Relaxed structures from a DFT study of atomic H adsorbed on Mo(110) precovered with 2.7 CH2CHCH2 per nm²

They can include metastable forms and reference structures, such as a clean host or a free molecule. Learned potentials proposed many of the starting structures, and made any amorphous part.

A slab (C9H16Mo64), relaxed in rev-vdW-DF2 with the first 32 atoms held:
89
Lattice="10.9074 0 0 -3.6358 10.2836 0 0 0 22.5" pbc="T T F"
Mo 0 0 6
Mo 2.727 0 6
Mo 5.454 0 6
Mo 8.181 0 6
Mo -0.909 2.571 6
Mo 1.818 2.571 6
Mo 4.545 2.571 6
Mo 7.272 2.571 6
Mo -1.818 5.142 6
Mo 0.909 5.142 6
Mo 3.636 5.142 6
Mo 6.363 5.142 6
Mo -2.727 7.713 6
Mo 0 7.713 6
Mo 2.727 7.713 6
Mo 5.454 7.713 6
Mo 0.909 1.285 8.226
Mo 3.636 1.285 8.226
Mo 6.363 1.285 8.226
Mo 9.089 1.285 8.226
Mo 0 3.856 8.226
Mo 2.727 3.856 8.226
Mo 5.454 3.856 8.226
Mo 8.181 3.856 8.226
Mo -0.909 6.427 8.226
Mo 1.818 6.427 8.226
Mo 4.545 6.427 8.226
Mo 7.272 6.427 8.226
Mo -1.818 8.998 8.226
Mo 0.909 8.998 8.226
Mo 3.636 8.998 8.226
Mo 6.363 8.998 8.226
Mo 5.463 7.703 10.441
Mo 4.55 10.263 10.447
Mo -0.002 0.014 10.469
Mo 2.726 0.009 10.466
Mo -0.897 2.581 10.46
Mo 1.83 2.557 10.453
Mo 4.532 2.579 10.469
Mo 7.271 2.561 10.454
Mo 0.912 5.141 10.487
Mo 3.651 5.145 10.47
Mo 6.366 5.142 10.473
Mo 9.077 5.136 10.466
Mo -2.721 7.708 10.466
Mo -0.003 7.731 10.452
Mo 2.731 7.691 10.462
Mo 1.816 10.276 10.471
Mo 0.9 1.258 12.627
Mo 3.651 1.282 12.635
Mo 6.358 1.288 12.594
Mo 0.03 3.811 12.595
Mo 5.516 3.77 12.635
Mo 8.191 3.886 12.648
Mo 1.816 6.466 12.629
Mo 7.227 6.517 12.645
Mo -1.771 8.957 12.616
Mo 0.887 9.029 12.605
Mo 3.686 9.018 12.649
Mo 6.406 9 12.616
Mo 9.072 1.284 12.691
Mo 2.721 3.898 12.729
Mo -0.891 6.388 12.723
Mo 4.57 6.405 12.652
H 2.184 8.156 13.708
C 7.651 0.434 14.393
C -1.253 4.714 14.387
C 3.108 5.537 14.411
C 10.135 0.307 14.47
C 4.022 3.221 14.498
C -2.177 7.023 14.512
H 8.629 4.254 14.649
H 5.074 3.621 14.692
H 4.135 6 14.661
H 7.683 6.614 14.709
H 6.436 9.469 14.682
H 3.952 9.599 14.651
H 6.762 0.939 14.847
C 8.919 1.035 14.83
H -0.465 4.039 14.812
H 0.164 0.695 14.924
C 2.963 4.151 14.868
C -1.108 6.095 14.861
H 2.327 6.198 14.861
H 3.948 2.215 14.956
H -2.1 8.026 14.976
H 8.932 1.855 15.552
H 2.192 3.881 15.593
H -0.331 6.362 15.581

A slab (C9H16Mo64), relaxed in rev-vdW-DF2 with the first 32 atoms held:
89
Lattice="10.9074 0 0 -3.6358 10.2836 0 0 0 22.5" pbc="T T F"
Mo 0 0 6
Mo 2.727 0 6
Mo 5.454 0 6
Mo 8.181 0 6
Mo -0.909 2.571 6
Mo 1.818 2.571 6
Mo 4.545 2.571 6
Mo 7.272 2.571 6
Mo -1.818 5.142 6
Mo 0.909 5.142 6
Mo 3.636 5.142 6
Mo 6.363 5.142 6
Mo -2.727 7.713 6
Mo 0 7.713 6
Mo 2.727 7.713 6
Mo 5.454 7.713 6
Mo 0.909 1.285 8.226
Mo 3.636 1.285 8.226
Mo 6.363 1.285 8.226
Mo 9.089 1.285 8.226
Mo 0 3.856 8.226
Mo 2.727 3.856 8.226
Mo 5.454 3.856 8.226
Mo 8.181 3.856 8.226
Mo -0.909 6.427 8.226
Mo 1.818 6.427 8.226
Mo 4.545 6.427 8.226
Mo 7.272 6.427 8.226
Mo -1.818 8.998 8.226
Mo 0.909 8.998 8.226
Mo 3.636 8.998 8.226
Mo 6.363 8.998 8.226
Mo 0.008 7.707 10.441
Mo -0.906 10.266 10.449
Mo 5.45 0.015 10.467
Mo 8.18 0.008 10.478
Mo 1.814 2.562 10.456
Mo 4.555 2.581 10.459
Mo 7.284 2.56 10.454
Mo 9.982 2.584 10.465
Mo -1.807 5.144 10.471
Mo 0.908 5.144 10.477
Mo 3.619 5.138 10.467
Mo 6.367 5.14 10.487
Mo 2.73 7.706 10.464
Mo 5.455 7.726 10.451
Mo 8.186 7.694 10.453
Mo 7.274 10.273 10.47
Mo 0.899 1.293 12.584
Mo 6.323 1.28 12.629
Mo 9.079 1.283 12.649
Mo 0.047 3.78 12.64
Mo 5.474 3.808 12.602
Mo 2.725 3.889 12.646
Mo -0.905 6.429 12.647
Mo 1.777 6.528 12.645
Mo 7.256 6.484 12.606
Mo -1.795 9.028 12.632
Mo 0.961 9.012 12.616
Mo 3.665 8.977 12.634
Mo 6.4 8.978 12.61
Mo 3.607 1.287 12.703
Mo 8.174 3.885 12.736
Mo 4.561 6.381 12.727
H 5.109 9.893 13.745
C 2.163 0.419 14.378
C 4.196 4.708 14.389
C 8.542 5.593 14.383
C 4.649 0.289 14.488
C 9.473 3.29 14.537
C 3.268 7.011 14.525
H 3.169 4.25 14.648
H -1.343 6.062 14.647
H -1.579 9.586 14.643
H -0.386 3.708 14.707
H 2.223 6.596 14.716
H 0.956 9.451 14.689
H 1.275 0.948 14.81
C 3.427 1.011 14.838
H 4.981 4.029 14.814
H 7.754 6.271 14.806
C 8.404 4.217 14.873
C 4.341 6.088 14.868
H 5.58 0.678 14.95
H 9.415 2.298 15.019
H 3.336 8.01 14.995
H 3.429 1.825 15.568
H 7.626 3.957 15.595
H 5.117 6.353 15.589

A slab (C9H16Mo64), relaxed in rev-vdW-DF2 with the first 32 atoms held:
89
Lattice="10.9074 0 0 -3.6358 10.2836 0 0 0 22.5" pbc="T T F"
Mo 0 0 6
Mo 2.727 0 6
Mo 5.454 0 6
Mo 8.181 0 6
Mo -0.909 2.571 6
Mo 1.818 2.571 6
Mo 4.545 2.571 6
Mo 7.272 2.571 6
Mo -1.818 5.142 6
Mo 0.909 5.142 6
Mo 3.636 5.142 6
Mo 6.363 5.142 6
Mo -2.727 7.713 6
Mo 0 7.713 6
Mo 2.727 7.713 6
Mo 5.454 7.713 6
Mo 0.909 1.285 8.226
Mo 3.636 1.285 8.226
Mo 6.363 1.285 8.226
Mo 9.089 1.285 8.226
Mo 0 3.856 8.226
Mo 2.727 3.856 8.226
Mo 5.454 3.856 8.226
Mo 8.181 3.856 8.226
Mo -0.909 6.427 8.226
Mo 1.818 6.427 8.226
Mo 4.545 6.427 8.226
Mo 7.272 6.427 8.226
Mo -1.818 8.998 8.226
Mo 0.909 8.998 8.226
Mo 3.636 8.998 8.226
Mo 6.363 8.998 8.226
Mo 1.817 2.553 10.45
Mo -0.007 0.019 10.481
Mo 2.729 0.011 10.464
Mo 5.452 0.001 10.475
Mo -0.907 2.582 10.451
Mo 4.524 2.584 10.484
Mo 7.277 2.553 10.453
Mo 0.921 5.133 10.485
Mo 6.359 5.143 10.467
Mo 9.074 5.138 10.454
Mo 3.645 5.16 10.462
Mo -2.726 7.712 10.466
Mo 0.004 7.736 10.454
Mo 2.724 7.699 10.465
Mo 5.446 7.711 10.456
Mo 4.545 10.27 10.458
Mo 0.888 1.268 12.609
Mo 6.316 1.334 12.612
Mo 0.019 3.84 12.585
Mo 5.529 3.851 12.607
Mo 8.202 3.904 12.64
Mo 4.545 6.417 12.645
Mo 1.805 6.469 12.633
Mo 7.238 6.533 12.636
Mo -1.777 8.965 12.614
Mo 0.88 9.021 12.611
Mo 6.403 9.002 12.626
Mo 3.673 1.301 12.662
Mo 9.054 1.287 12.704
Mo 2.693 3.883 12.737
Mo -0.894 6.4 12.706
Mo 3.663 9.008 12.662
H 2.161 8.113 13.742
C 7.617 0.452 14.399
C 4.283 4.586 14.394
C -1.238 4.745 14.385
C 10.096 0.302 14.499
C -2.166 7.05 14.5
C 2.931 2.476 14.604
H 5.239 3.989 14.647
H 8.644 4.286 14.646
H 3.888 1.873 14.738
H 7.696 6.639 14.703
H 6.384 9.465 14.699
H 3.902 9.62 14.658
H 6.728 0.97 14.838
C 8.885 1.037 14.847
H -0.446 4.074 14.809
H 4.397 5.608 14.836
C 3.077 3.9 14.885
C -1.091 6.128 14.851
H 0.119 0.676 14.965
H -2.092 8.056 14.959
H 2.096 2.003 15.137
H 8.901 1.871 15.553
H 2.424 4.392 15.61
H -0.31 6.403 15.562
